Relaxed structures: R-3m AgScO2(0001) on P63/mmc MoSe2(0001)

2 cells of AgScO2(0001) on 2 of MoSe2(0001), with [11-20] along [11-20]; the film is strained by +3.5% and +3.5% in the plane and −1.4% along its normal. The learned potential PET-MAD placed the film on the substrate, for up to three pairs of terminations. DFT then relaxed up to 6 Å on each side of the interface, with the rest of the substrate held and the rest of the film rigid, and the same atoms of each slab alone.

The strained slab of R-3m AgScO2(0001) alone (6 Ag, 12 O and 6 Sc atoms), relaxed in r2SCAN+rVV10:
24
Lattice="3.31 0 0 0 5.733 0 0 0 30.24" pbc="T T F"
Ag 1.693 3.217 6.641
O 0.038 2.164 7.969
O 1.694 4.979 8.077
Sc 1.694 1.152 8.96
Sc 0.038 4.078 9.107
O 0.038 0.263 10
O 1.694 3.056 10.013
Ag 0.037 0.233 12.068
Ag 1.692 3.1 12.068
O 0.038 0.235 14.131
O 1.693 3.101 14.131
Sc 0.038 2.147 15.119
Sc 1.693 5.013 15.119
O 1.693 1.192 16.108
O 0.038 4.058 16.108
Ag 1.692 1.189 18.171
Ag 0.037 4.056 18.171
O 1.695 1.224 20.224
O 0.042 4.033 20.232
Sc 0.041 0.209 21.143
Sc 1.696 3.137 21.261
O 1.697 5.03 22.16
O 0.039 2.133 22.253
Ag 1.702 1.095 23.547
